Relaxed surfaces of InReFe2 (Cmcm)

Miller indices refer to the conventional cell with roughly a = 3.0 Å, b = 114.5 Å, c = 3.0 Å. A slab's termination, or an adsorbate's site, needn't be the most stable one. Unless it was free, the lattice is the bulk crystal's, which may come from another functional.

A (010) slab (16 Fe, 8 In and 8 Re atoms, net moment 44.1 μB), relaxed in r2SCAN with the first 28 atoms held:
32
Lattice="2.9895 0 0 0 2.9885 0 0 0 69.1792" pbc="T T F"
In 0 2.241 13.083
Re 1.495 0.747 15.139
Re 0 2.241 16.612
Fe 1.495 0.747 18.209
Fe 0 2.241 19.527
Fe 1.495 0.747 20.91
Fe 0 2.241 22.287
Fe 1.495 0.747 23.628
Re 0 2.241 25.206
Re 1.495 0.747 26.713
Fe 0 2.241 28.281
Fe 1.495 0.747 29.622
Fe 0 2.241 30.989
Fe 1.495 0.747 32.35
Fe 0 2.241 33.718
Fe 1.495 0.747 35.058
Re 0 2.241 36.627
Re 1.495 0.747 38.134
Fe 0 2.241 39.712
Fe 1.495 0.747 41.052
Fe 0 2.241 42.429
Fe 1.495 0.747 43.812
Fe 0 2.241 45.13
Re 1.495 0.747 46.727
Re 0 2.241 48.2
In 1.495 0.747 50.257
In 1.495 0.747 53.22
In 1.495 2.241 56.079
In 1.494 0.747 7.634
In 0 2.241 10.178
In 1.532 0.761 58.995
In 0.029 2.259 61.677

A (061) slab (64 Fe, 32 In and 32 Re atoms, net moment 177.4 μB), relaxed in r2SCAN with the first 46 atoms held:
128
Lattice="2.9895 0 0 -1.4947 58.2949 0 0 0 26.0428" pbc="T T F"
In 1.495 47.398 10.901
Fe 0 36.749 11.046
Fe 1.495 26.549 11.122
Fe 0 16.345 11.198
Re 1.495 43.911 11.444
Re 0 33.701 11.521
In 1.495 53.382 11.482
In 0 3.994 11.608
Re 0 13.465 11.646
Re 1.495 23.675 11.569
Fe 1.495 41.03 11.892
Fe 1.495 20.627 12.043
Fe 0 30.826 11.968
In 0 9.977 12.189
Fe 1.495 38.303 12.317
Fe 0 28.131 12.388
Fe 1.495 17.941 12.461
In 1.495 56.519 12.506
In 0 7.049 12.645
Re 0 45.596 12.694
Fe 0 25.454 12.804
Re 1.495 35.42 12.765
Fe 1.495 15.272 12.877
Fe 1.495 32.381 13.238
Fe 0 42.563 13.166
Re 1.495 12.239 13.349
Re 0 22.416 13.277
In 1.495 50.786 13.398
In 0 1.317 13.537
Fe 0 39.894 13.581
Fe 0 19.532 13.726
Fe 1.495 29.705 13.655
In 1.495 47.858 13.854
Fe 0 37.209 13.999
Fe 1.495 27.009 14.075
Fe 0 16.805 14.151
Re 1.495 44.371 14.397
In 1.495 53.841 14.435
Re 1.495 24.135 14.522
Re 0 34.16 14.474
In 0 4.454 14.561
Re 0 13.924 14.599
Fe 1.495 41.49 14.845
Fe 0 31.286 14.921
Fe 1.495 21.086 14.996
In 0 10.437 15.142
In 1.495 49.778 7.253
Fe 0 41.712 7.431
Fe 1.495 31.512 7.508
In 0 0.304 7.597
Re 1.495 11.45 7.671
Re 0 21.581 7.714
In 1.495 46.739 7.833
Fe 0 39.02 7.874
Fe 0 18.571 8.034
Fe 1.495 28.779 7.969
Fe 1.495 26.001 8.248
Fe 0 36.305 8.208
Fe 0 15.743 8.334
In 1.495 52.78 8.386
Re 1.495 23.368 8.524
In 0 3.4 8.558
Re 1.495 43.398 8.62
Re 0 13.083 8.675
Re 0 33.192 8.67
In 0 9.438 9.042
Fe 1.495 40.578 9.012
Fe 1.495 20.095 9.136
Fe 0 30.376 9.074
Fe 1.495 37.834 9.395
In 1.495 55.923 9.357
In 0 6.476 9.531
Fe 0 27.663 9.49
Fe 1.495 17.453 9.57
Re 0 45.16 9.725
Re 1.495 34.976 9.769
Fe 0 24.992 9.886
Fe 1.495 14.804 9.961
Re 0 21.988 10.248
Fe 0 42.125 10.248
Fe 1.495 31.946 10.317
In 1.495 50.298 10.349
Re 1.495 11.796 10.379
In 0 0.784 10.595
Fe 0 39.432 10.689
Fe 0 19.076 10.829
Fe 1.495 29.247 10.752
Fe 1.495 38.76 15.213
Fe 0 28.588 15.29
Fe 1.495 18.403 15.354
In 1.495 57.051 15.448
In 0 7.537 15.694
Fe 0 25.89 15.725
Re 0 46.039 15.664
Fe 1.495 15.711 15.795
Re 1.495 35.847 15.795
Fe 0 43.031 16.081
Fe 1.495 32.843 16.157
Re 1.495 12.675 16.318
Re 0 22.86 16.274
Fe 0 40.382 16.473
In 1.495 51.359 16.512
Fe 0 20.001 16.648
Fe 1.495 30.172 16.553
In 0 1.912 16.685
Fe 0 37.74 16.907
Fe 0 17.257 17.031
Fe 1.495 27.459 16.968
In 1.495 48.397 17.001
Re 0 14.437 17.423
Re 1.495 24.643 17.372
Re 1.495 44.752 17.367
Re 0 34.468 17.519
In 1.495 54.435 17.485
In 0 5.056 17.656
Fe 1.495 42.092 17.709
Fe 1.495 21.53 17.835
Fe 0 31.834 17.795
Fe 1.495 39.265 18.009
Fe 0 29.056 18.074
In 0 11.096 18.209
Fe 1.495 18.815 18.168
Re 1.495 36.255 18.328
Re 0 46.385 18.372
In 1.495 57.532 18.446
Fe 0 26.323 18.535
Fe 1.495 16.123 18.611
In 0 8.057 18.79

A (061) slab (64 Fe, 32 In and 32 Re atoms, net moment 178.3 μB), relaxed in r2SCAN with the first 50 atoms held:
128
Lattice="2.9895 0 0 -1.4947 58.2949 0 0 0 26.5339" pbc="T T F"
Fe 1.495 36.465 11.086
Fe 1.495 16.103 11.231
Fe 0 26.292 11.157
In 1.495 54.68 11.275
In 0 5.211 11.414
Re 1.495 33.581 11.535
Re 0 43.758 11.463
Fe 1.495 13.434 11.646
Fe 0 23.616 11.573
Fe 0 40.725 11.935
Re 0 20.577 12.046
Fe 1.495 30.542 12.008
Re 1.495 10.4 12.118
In 1.495 48.948 12.167
In 1.495 57.773 12.306
Fe 1.495 27.866 12.424
Fe 0 38.055 12.35
Fe 0 17.694 12.495
In 1.495 46.02 12.623
Fe 1.495 25.171 12.844
Fe 0 35.37 12.768
Fe 0 14.967 12.92
Re 0 32.322 13.243
Re 1.495 42.532 13.166
In 1.495 52.003 13.204
In 0 2.615 13.33
Re 1.495 22.296 13.291
Re 0 12.086 13.368
Fe 1.495 39.651 13.614
Fe 0 29.447 13.69
Fe 1.495 19.248 13.766
In 0 8.598 13.911
Fe 1.495 36.924 14.039
Fe 0 26.752 14.11
Fe 1.495 16.563 14.183
In 1.495 55.14 14.228
In 0 5.67 14.367
Re 0 44.218 14.416
Fe 0 24.076 14.526
Re 1.495 34.041 14.488
Fe 1.495 13.893 14.599
Fe 0 41.184 14.888
Re 0 21.037 14.999
Fe 1.495 31.002 14.961
Re 1.495 10.86 15.071
In 1.495 49.407 15.12
Fe 0 38.515 15.303
In 1.495 58.233 15.259
Fe 0 18.153 15.448
Fe 1.495 28.326 15.377
In 0 1.827 7.369
Re 1.495 41.587 7.544
Re 0 31.467 7.661
In 0 7.916 7.885
Fe 0 28.601 7.887
Fe 1.495 38.674 7.895
Fe 1.495 18.42 8.019
Fe 1.495 35.876 8.214
In 0 4.834 8.285
In 1.495 54.307 8.266
Fe 1.495 15.716 8.445
Fe 0 25.934 8.355
Re 1.495 33.255 8.487
Re 0 43.274 8.527
Fe 0 23.196 8.729
Fe 1.495 13.032 8.822
Fe 0 40.187 9.022
Fe 1.495 30.019 9.109
In 1.495 48.556 9.145
In 1.495 57.345 9.109
Re 0 20.077 9.2
Re 1.495 9.924 9.293
Fe 1.495 27.422 9.522
Fe 0 37.556 9.451
In 1.495 45.56 9.452
Fe 0 17.26 9.58
Fe 1.495 24.704 9.902
Fe 0 34.893 9.854
Fe 0 14.508 9.991
In 1.495 51.556 10.002
Re 0 31.892 10.218
Re 1.495 42.066 10.229
Re 1.495 21.855 10.292
In 0 2.148 10.383
Re 0 11.631 10.381
Fe 1.495 39.171 10.716
Fe 1.495 18.812 10.845
Fe 0 29.001 10.799
In 0 8.094 10.953
In 1.495 46.524 15.58
Fe 1.495 25.617 15.735
Fe 0 35.806 15.689
Fe 0 15.447 15.818
Re 0 32.763 16.242
Re 1.495 42.987 16.153
In 1.495 52.469 16.151
Re 0 12.552 16.305
Re 1.495 22.726 16.316
In 0 3.062 16.532
Fe 1.495 40.109 16.543
Fe 0 29.914 16.632
Fe 1.495 19.725 16.68
Fe 0 27.196 17.012
Fe 1.495 37.358 16.954
In 0 9.058 17.082
Fe 1.495 17.062 17.083
Re 0 44.694 17.241
Re 1.495 34.541 17.334
In 0 6.062 17.389
Fe 0 24.599 17.425
In 1.495 55.568 17.424
Fe 1.495 14.431 17.512
Fe 0 41.586 17.712
Fe 1.495 31.422 17.805
Re 1.495 11.344 18.007
Re 0 21.363 18.047
Fe 0 38.902 18.089
Fe 1.495 28.684 18.179
In 1.495 49.784 18.249
In 0 0.311 18.268
Fe 0 18.742 18.32
Fe 0 36.198 18.515
Fe 0 15.944 18.638
Fe 1.495 26.017 18.647
In 1.495 46.702 18.649
Re 1.495 23.151 18.873
Re 0 13.031 18.99
In 1.495 52.791 19.165

A (021) slab (64 Fe, 32 In and 32 Re atoms, net moment 175.3 μB), relaxed in r2SCAN with the first 50 atoms held:
128
Lattice="2.9895 0 0 -1.4947 57.6788 0 0 0 26.3606" pbc="T T F"
Fe 0 28.199 10.977
In 1.495 56.271 11.017
Fe 0 25.494 11.117
Re 0 22.423 11.277
In 1.495 50.477 11.318
Fe 0 19.508 11.428
In 1.495 47.518 11.471
Fe 0 16.752 11.571
Re 0 13.841 11.722
Re 1.495 43.993 11.654
Fe 1.495 41.081 11.805
In 0 10.316 11.905
Fe 1.495 38.325 11.948
In 0 7.357 12.058
Re 1.495 35.411 12.099
Fe 1.495 32.34 12.259
In 0 1.563 12.359
Fe 1.495 29.635 12.399
Fe 1.495 26.91 12.54
Re 1.495 24.005 12.691
In 1.495 53.41 12.662
Fe 1.495 20.924 12.851
Fe 1.495 18.211 12.992
Fe 1.495 15.513 13.132
Re 0 45.542 13.07
Fe 0 42.476 13.229
Re 1.495 12.447 13.291
Fe 0 39.778 13.369
Fe 0 37.064 13.51
In 0 4.579 13.699
Re 0 33.983 13.67
Fe 0 31.078 13.82
Fe 0 28.354 13.962
In 1.495 56.425 14.001
Fe 0 25.649 14.102
Re 0 22.578 14.261
In 1.495 50.632 14.302
Fe 0 19.663 14.413
In 1.495 47.672 14.456
Fe 0 16.907 14.556
Re 1.495 44.148 14.638
Re 0 13.996 14.707
Fe 1.495 41.236 14.79
In 0 10.471 14.889
Fe 1.495 38.48 14.933
In 0 7.512 15.043
Re 1.495 35.566 15.084
Fe 1.495 32.494 15.243
In 0 1.718 15.344
Fe 1.495 29.79 15.383
Fe 0 42.203 7.443
Re 1.495 12.237 7.557
Fe 0 39.49 7.622
In 0 4.265 7.654
Fe 0 36.808 7.684
Fe 0 30.876 7.925
Re 0 33.593 7.974
In 1.495 56.099 7.99
Fe 0 28.181 8.143
Fe 0 25.429 8.249
In 1.495 50.268 8.23
In 1.495 47.171 8.345
Fe 0 19.325 8.641
Re 0 22.236 8.594
In 0 10.099 8.718
Re 0 13.759 8.723
Fe 0 16.439 8.656
Re 1.495 43.77 8.791
Fe 1.495 40.928 8.908
In 0 7.124 8.962
Fe 1.495 38.165 9.043
In 0 1.38 9.137
Re 1.495 35.313 9.05
Fe 1.495 32.138 9.355
Fe 1.495 29.512 9.477
In 1.495 53.214 9.467
Re 1.495 23.932 9.63
Fe 1.495 26.78 9.577
Fe 1.495 20.72 9.912
Fe 1.495 18.023 10.04
Re 0 45.411 10.07
Fe 1.495 15.343 10.181
Re 1.495 12.315 10.29
Fe 0 42.342 10.283
Fe 0 39.62 10.456
Fe 0 36.894 10.582
In 0 4.33 10.716
Re 0 33.826 10.676
Fe 0 30.925 10.906
Fe 1.495 27.063 15.455
In 1.495 53.659 15.645
Re 1.495 24.163 15.684
Fe 1.495 21.095 15.779
Fe 1.495 18.369 15.904
Fe 1.495 15.647 16.077
Re 0 45.674 16.071
Fe 0 42.645 16.179
Re 1.495 12.577 16.29
Fe 0 39.965 16.321
Fe 0 37.268 16.448
Re 0 34.056 16.731
Fe 0 31.208 16.784
In 0 4.774 16.893
Fe 0 28.477 16.884
Fe 0 25.85 17.006
In 1.495 56.608 17.224
Fe 0 19.823 17.318
Re 0 22.676 17.31
In 1.495 50.864 17.399
Fe 0 17.061 17.453
Re 0 14.219 17.569
Re 1.495 44.23 17.638
In 1.495 47.889 17.643
Fe 1.495 38.663 17.719
Fe 1.495 41.55 17.705
Re 1.495 35.753 17.767
In 0 10.817 18.015
In 0 7.72 18.131
Fe 1.495 32.56 18.112
Fe 1.495 29.807 18.217
In 0 1.89 18.371
Re 1.495 24.396 18.387
Fe 1.495 27.112 18.436
Fe 1.495 18.499 18.739
Fe 1.495 21.18 18.676
In 1.495 53.724 18.707
Re 0 45.752 18.804
Fe 1.495 15.785 18.918

A (0 12 1) slab (64 Fe, 32 In and 32 Re atoms, net moment 176.3 μB), relaxed in r2SCAN with the first 48 atoms held:
128
Lattice="2.9895 0 0 -1.4947 60.3277 0 0 0 25.9039" pbc="T T F"
Fe 1.495 39.344 10.877
Re 0 13.788 11.007
In 1.495 49.021 10.994
Fe 0 43.683 11.091
Fe 1.495 18.336 11.156
In 1.495 58.278 11.243
Re 0 22.882 11.306
Fe 1.495 27.542 11.421
Fe 0 31.897 11.63
Re 1.495 36.558 11.744
In 0 1.161 11.808
Fe 0 41.103 11.894
Fe 1.495 15.757 11.959
Re 1.495 45.651 12.043
In 0 10.418 12.056
Fe 0 20.095 12.174
Re 1.495 24.765 12.285
In 0 4.415 12.36
Fe 0 29.292 12.441
Fe 1.495 33.621 12.658
Fe 0 38.509 12.702
In 0 7.589 12.937
Re 1.495 12.826 12.872
Fe 1.495 42.868 12.91
Fe 0 17.46 12.994
Re 0 47.502 13.032
In 1.495 52.739 12.967
Fe 1.495 21.819 13.202
Fe 0 26.706 13.246
Fe 1.495 31.035 13.463
In 1.495 55.913 13.544
Re 0 35.563 13.619
Fe 1.495 40.232 13.73
In 1.495 49.909 13.848
Re 0 14.676 13.861
Fe 0 44.571 13.945
Fe 1.495 19.224 14.01
In 1.495 59.166 14.096
Re 0 23.77 14.16
Fe 1.495 28.431 14.274
Fe 0 32.785 14.483
Re 1.495 37.446 14.597
In 0 2.05 14.661
Fe 0 41.992 14.747
Fe 1.495 16.645 14.813
In 0 11.307 14.91
Re 1.495 46.54 14.897
Fe 0 20.984 15.027
In 1.495 51.007 6.976
Fe 0 15.779 7.502
Fe 1.495 20.175 7.649
Re 0 45.794 7.572
Fe 0 24.97 7.667
In 1.495 54.028 7.666
Fe 1.495 29.316 7.967
In 1.495 48.2 7.963
Re 0 33.876 8.2
Fe 1.495 38.363 8.164
In 1.495 57.217 8.333
Fe 1.495 17.575 8.382
Fe 0 42.751 8.368
Re 0 13.136 8.456
Re 0 22.006 8.579
Fe 1.495 26.713 8.627
Fe 0 31.114 8.762
Re 1.495 35.768 8.807
In 0 0.115 8.885
In 0 9.546 9.066
Fe 0 40.206 9.066
Fe 1.495 15.012 9.171
Re 1.495 44.71 9.165
In 0 3.376 9.439
Fe 0 19.268 9.361
Re 1.495 23.926 9.399
Fe 0 28.462 9.633
In 0 6.585 9.92
Fe 1.495 32.706 9.868
Fe 0 37.613 9.89
Re 1.495 11.86 10.002
In 1.495 51.823 10.018
Fe 1.495 41.966 10.07
Fe 0 16.642 10.209
Re 0 46.616 10.192
Fe 1.495 20.975 10.376
Fe 0 25.847 10.429
Fe 1.495 30.175 10.641
Re 0 34.687 10.705
In 1.495 54.992 10.65
Re 1.495 25.64 15.198
In 0 5.336 15.254
Fe 0 30.153 15.263
Fe 1.495 34.481 15.475
Fe 0 39.353 15.528
Re 1.495 13.712 15.712
Fe 1.495 43.686 15.695
Fe 0 18.362 15.833
In 0 8.504 15.886
Re 0 48.467 15.902
Fe 1.495 22.715 16.013
Fe 0 27.622 16.036
In 1.495 53.743 15.983
Fe 1.495 31.866 16.271
Re 0 36.402 16.505
Fe 1.495 41.06 16.543
In 1.495 56.952 16.464
Re 0 15.618 16.739
Fe 0 45.315 16.733
Fe 1.495 20.121 16.838
In 1.495 50.781 16.838
In 1.495 60.213 17.019
Re 0 24.56 17.096
Fe 1.495 29.213 17.142
Fe 0 33.615 17.277
Re 1.495 38.322 17.325
Re 1.495 47.192 17.448
Fe 1.495 17.577 17.536
Fe 0 42.752 17.521
In 0 3.11 17.571
Fe 0 21.965 17.74
Re 1.495 26.452 17.704
In 0 12.128 17.941
Fe 0 31.012 17.937
In 0 6.3 18.238
Fe 1.495 35.358 18.237
Re 1.495 14.534 18.332
Fe 0 40.152 18.255
Fe 1.495 44.549 18.402
In 0 9.321 18.928

A (0 10 1) slab (64 Fe, 32 In and 32 Re atoms, net moment 177.7 μB), relaxed in r2SCAN with the first 48 atoms held:
128
Lattice="2.9895 0 0 -1.4947 59.5079 0 0 0 25.9182" pbc="T T F"
In 1.495 53.969 10.871
Fe 1.495 11.648 11.044
Fe 1.495 23.471 11.064
Fe 1.495 35.316 11.079
Re 0 16.181 11.412
Re 0 27.986 11.437
Re 0 39.939 11.424
In 0 3.696 11.563
In 1.495 45.173 11.61
In 1.495 57.192 11.579
Fe 1.495 9.033 11.723
Fe 1.495 20.83 11.75
Fe 1.495 32.645 11.772
Fe 0 13.356 12.145
Fe 0 25.17 12.167
Fe 0 36.968 12.194
In 0 0.827 12.307
In 1.495 48.316 12.338
In 1.495 42.305 12.354
Re 1.495 6.061 12.493
Re 1.495 18.014 12.48
Re 1.495 29.82 12.505
Fe 0 10.684 12.838
Fe 0 22.529 12.852
Fe 0 34.353 12.873
In 1.495 51.539 13.045
Re 1.495 38.889 13.24
Fe 1.495 15.028 13.255
Fe 1.495 26.843 13.277
Fe 0 19.908 13.533
Re 0 7.862 13.57
Fe 0 31.723 13.555
In 1.495 54.719 13.764
Fe 1.495 12.398 13.937
Fe 1.495 24.222 13.957
Fe 1.495 36.067 13.972
Re 0 16.931 14.305
Re 0 28.736 14.33
Re 0 40.69 14.316
In 0 4.446 14.456
In 1.495 45.924 14.502
In 1.495 57.943 14.472
Fe 1.495 9.783 14.615
Fe 1.495 21.581 14.642
Fe 1.495 33.395 14.665
Fe 0 14.106 15.038
Fe 0 25.921 15.06
Fe 0 37.718 15.087
In 1.495 49.974 7.183
Fe 1.495 13.634 7.639
Fe 1.495 25.431 7.66
Re 1.495 37.41 7.718
Fe 0 18.407 7.868
Fe 0 30.215 7.893
In 1.495 53.059 7.889
Re 0 6.583 8.156
Fe 1.495 10.984 8.276
Fe 1.495 22.749 8.333
Fe 1.495 34.538 8.31
In 0 2.937 8.544
Re 0 39.179 8.546
Re 0 15.421 8.638
In 1.495 44.475 8.63
In 1.495 56.255 8.603
Re 0 27.221 8.668
Fe 1.495 8.504 8.814
Fe 1.495 20.113 8.897
Fe 1.495 31.92 8.922
In 1.495 41.537 9.25
In 1.495 47.514 9.22
In 1.495 59.444 9.226
Fe 0 12.649 9.298
Fe 0 24.447 9.311
Fe 0 36.16 9.314
Re 1.495 5.192 9.595
Re 1.495 17.302 9.555
Re 1.495 29.114 9.58
Fe 0 9.994 10.012
Fe 0 21.79 9.991
Fe 0 33.596 10.015
In 1.495 50.741 10.168
Fe 1.495 14.313 10.391
Fe 1.495 26.12 10.413
Re 1.495 38.137 10.356
Re 0 7.124 10.631
Fe 0 19.173 10.676
Fe 0 30.984 10.706
In 1.495 49.081 15.211
In 0 1.598 15.264
In 1.495 43.096 15.253
Re 1.495 6.794 15.384
Re 1.495 18.75 15.434
Re 1.495 30.546 15.458
Fe 0 11.41 15.713
Fe 0 23.265 15.711
Fe 0 35.081 15.717
Fe 1.495 15.778 16.108
Fe 1.495 27.588 16.139
In 1.495 52.366 16.147
Re 1.495 39.631 16.162
Re 0 8.632 16.394
Fe 0 20.691 16.365
Fe 0 32.498 16.388
In 1.495 55.61 16.714
Fe 1.495 13.121 16.765
Fe 1.495 24.948 16.794
Fe 1.495 36.776 16.82
Re 0 41.429 17.095
Re 0 17.555 17.291
Re 0 29.366 17.316
Fe 1.495 22.247 17.538
Fe 1.495 34.045 17.531
In 1.495 58.862 17.493
In 0 5.397 17.64
Fe 1.495 10.451 17.612
In 1.495 46.596 17.595
Fe 0 14.944 17.832
Fe 0 38.407 17.846
Fe 0 26.747 17.864
Re 1.495 19.422 17.959
Re 1.495 31.22 17.989
Re 1.495 7.838 18.169
In 1.495 49.7 18.157
In 0 2.445 18.283
In 1.495 43.575 18.286
Fe 0 12.247 18.413
Fe 0 24.024 18.404
Fe 0 35.778 18.442

A (081) slab (64 Fe, 32 In and 32 Re atoms, net moment 175 μB), relaxed in r2SCAN with the first 47 atoms held:
128
Lattice="2.9895 0 0 -1.4947 58.8287 0 0 0 26.1029" pbc="T T F"
In 0 5.058 11.051
In 1.495 48.98 11.093
Fe 1.495 19.031 11.204
Fe 0 26.552 11.169
Fe 0 41.012 11.22
In 0 11.063 11.331
Fe 1.495 33.491 11.255
In 1.495 54.985 11.373
Fe 1.495 16.386 11.753
Re 0 23.541 11.794
Fe 1.495 30.84 11.805
Fe 0 38.351 11.773
Re 1.495 45.524 11.81
In 0 8.162 11.933
In 1.495 58.169 12.238
Re 1.495 13.38 12.377
Fe 0 20.683 12.387
Fe 1.495 28.168 12.36
Re 0 35.331 12.399
Fe 1.495 42.67 12.402
Fe 0 17.981 12.948
Re 1.495 25.32 12.951
Fe 0 32.482 12.991
Fe 1.495 39.967 12.963
Re 0 47.27 12.974
In 0 2.481 13.112
In 1.495 52.489 13.417
Re 0 15.126 13.54
Fe 0 29.811 13.545
Fe 1.495 22.299 13.578
Re 1.495 37.11 13.556
Fe 0 44.264 13.598
In 0 5.666 13.978
In 1.495 49.587 14.019
Fe 1.495 19.638 14.13
Fe 0 27.159 14.095
Fe 0 41.619 14.147
Fe 1.495 34.099 14.181
In 0 11.671 14.257
In 1.495 55.592 14.299
Fe 1.495 16.993 14.679
Re 0 24.148 14.72
Fe 1.495 31.447 14.732
Fe 0 38.959 14.699
Re 1.495 46.131 14.736
In 0 8.769 14.86
In 1.495 58.776 15.164
In 0 1.252 7.198
In 1.495 51.184 7.318
Fe 1.495 21.17 7.889
Fe 0 28.601 7.902
Fe 0 43.124 7.889
In 0 4.351 8.036
Re 0 14.113 8.071
Re 1.495 36.053 8.08
In 1.495 48.183 8.074
In 0 10.47 8.259
Fe 0 25.937 8.335
In 1.495 54.244 8.32
Fe 1.495 18.508 8.405
Fe 1.495 32.832 8.428
Fe 0 40.472 8.418
In 0 7.452 8.812
Fe 1.495 15.998 8.822
Fe 0 37.942 8.868
Re 0 22.905 8.967
Fe 1.495 30.241 8.961
Re 1.495 44.865 9.009
In 1.495 57.466 9.12
Re 1.495 12.652 9.444
Re 0 34.585 9.422
Fe 0 20.113 9.506
Fe 1.495 27.556 9.464
Fe 1.495 42.083 9.521
Re 1.495 24.733 9.984
Re 0 46.682 10.029
Fe 0 17.43 10.09
Fe 0 31.871 10.091
Fe 1.495 39.404 10.1
In 0 1.817 10.189
In 1.495 51.848 10.391
Re 0 14.535 10.568
Re 1.495 36.532 10.578
Fe 1.495 21.726 10.677
Fe 0 29.206 10.669
Fe 0 43.683 10.697
Fe 1.495 28.749 15.234
Re 1.495 13.966 15.299
Fe 0 21.283 15.26
Re 0 35.944 15.323
Fe 1.495 43.279 15.264
Fe 0 18.559 15.846
Fe 1.495 40.553 15.85
Fe 0 33.056 15.858
Re 0 47.855 15.921
Re 1.495 25.894 15.952
In 0 3.191 16.203
Re 0 15.751 16.398
Fe 1.495 22.881 16.446
Fe 0 30.392 16.425
Re 1.495 37.764 16.536
Fe 0 44.852 16.471
In 1.495 53.191 16.496
In 0 6.42 17.031
Fe 1.495 20.213 16.962
Fe 0 27.811 16.973
Fe 1.495 34.629 17.037
Fe 0 42.218 16.96
In 1.495 50.262 17.151
In 1.495 56.287 17.336
In 0 12.467 17.488
Fe 1.495 31.977 17.592
Fe 0 39.535 17.619
Fe 1.495 17.511 17.694
Re 0 24.577 17.728
Re 1.495 46.626 17.671
In 0 9.472 17.899
Re 0 36.401 18.008
In 0 0.617 18.126
Re 1.495 14.875 18.135
Fe 0 21.957 18.13
Fe 1.495 29.341 18.081
Fe 1.495 43.95 18.14
Re 1.495 26.407 18.466
Fe 0 19.267 18.572
Fe 0 33.691 18.634
Fe 1.495 41.271 18.559
Re 0 48.303 18.605

A (081) slab (64 Fe, 32 In and 32 Re atoms, net moment 178.5 μB), relaxed in r2SCAN with the first 82 atoms held:
128
Lattice="2.9895 0 0 -1.4947 58.8287 0 0 0 30.8809" pbc="T T F"
In 1.495 47.631 11.793
Fe 0 24.953 11.921
Re 1.495 32.252 11.932
Fe 1.495 17.441 11.954
Fe 0 39.406 11.974
In 0 0.808 12.354
In 1.495 44.729 12.395
Fe 1.495 14.78 12.506
Fe 0 22.301 12.471
Fe 0 36.761 12.523
In 0 6.813 12.633
Fe 1.495 29.241 12.557
In 1.495 50.734 12.675
Fe 1.495 12.135 13.055
Re 0 19.29 13.096
Fe 1.495 26.589 13.108
Fe 0 34.1 13.075
Re 1.495 41.273 13.112
In 0 3.911 13.236
In 1.495 53.918 13.54
Re 1.495 9.129 13.679
Fe 0 16.432 13.689
Fe 1.495 23.917 13.662
Re 0 31.08 13.702
Fe 1.495 38.419 13.705
Fe 0 13.73 14.25
Re 1.495 21.069 14.253
Fe 0 28.231 14.293
Fe 1.495 35.716 14.266
Re 0 43.019 14.276
In 1.495 57.059 14.414
In 1.495 48.238 14.719
Re 0 10.876 14.842
Fe 0 25.56 14.847
Fe 1.495 18.048 14.88
Re 1.495 32.859 14.859
Fe 0 40.013 14.9
In 0 1.415 15.28
In 1.495 45.336 15.321
Fe 1.495 15.388 15.432
Fe 0 22.908 15.397
Fe 0 37.368 15.449
Fe 1.495 29.848 15.483
In 0 7.42 15.56
In 1.495 51.341 15.601
Fe 1.495 12.743 15.981
Re 0 19.897 16.022
Fe 1.495 27.196 16.034
Fe 0 34.708 16.001
Re 1.495 41.881 16.038
In 0 4.518 16.162
In 1.495 54.526 16.466
Re 1.495 9.737 16.605
Fe 0 17.04 16.615
Fe 1.495 24.525 16.588
Re 0 31.687 16.628
Fe 1.495 39.026 16.631
Fe 0 14.337 17.176
Re 1.495 21.676 17.179
Fe 0 28.839 17.219
Fe 1.495 36.324 17.192
Re 0 43.627 17.202
In 1.495 57.666 17.341
In 1.495 48.845 17.645
Re 0 11.483 17.769
Fe 1.495 18.656 17.806
Fe 0 26.167 17.773
Re 1.495 33.466 17.785
Fe 0 40.621 17.826
In 0 2.022 18.206
In 1.495 45.944 18.247
Fe 0 23.516 18.324
Fe 1.495 15.995 18.358
Fe 1.495 30.455 18.41
Fe 0 37.976 18.375
In 0 8.027 18.486
In 1.495 51.948 18.527
Fe 1.495 13.35 18.907
Re 0 20.504 18.949
Fe 0 35.315 18.927
Fe 1.495 27.803 18.96
In 0 5.126 19.088
Re 1.495 40.058 7.55
Fe 1.495 37.141 8.081
Re 0 41.786 8.446
Fe 1.495 34.411 8.544
In 1.495 47.062 8.765
Fe 0 38.742 9.101
Re 1.495 31.79 9.261
In 1.495 44.112 9.256
In 1.495 50.03 9.624
Fe 0 36.136 9.695
Fe 1.495 28.592 9.759
Fe 0 33.553 10.225
Re 1.495 40.683 10.217
Fe 1.495 25.918 10.317
In 1.495 53.2 10.555
Re 0 30.396 10.714
Fe 1.495 23.211 10.792
Fe 1.495 37.808 10.842
Fe 0 27.618 11.388
Fe 1.495 35.122 11.411
Re 0 42.446 11.367
In 1.495 56.361 11.426
Re 1.495 20.563 11.496
Re 0 32.193 19.385
Re 1.495 10.31 19.513
Fe 0 17.634 19.47
Fe 1.495 25.139 19.493
In 1.495 55.224 19.455
Fe 0 14.948 20.039
Fe 0 29.545 20.089
Re 1.495 22.36 20.167
In 1.495 58.385 20.326
Fe 0 26.838 20.564
Re 0 12.073 20.664
Fe 1.495 19.203 20.656
Fe 0 24.164 21.122
Fe 1.495 16.62 21.186
In 0 2.726 21.257
In 0 8.644 21.625
Re 0 20.966 21.62
Fe 1.495 14.014 21.779
In 0 5.694 22.115
Fe 0 18.345 22.337
Re 1.495 10.97 22.435
Fe 0 15.616 22.8
Re 0 12.698 23.331
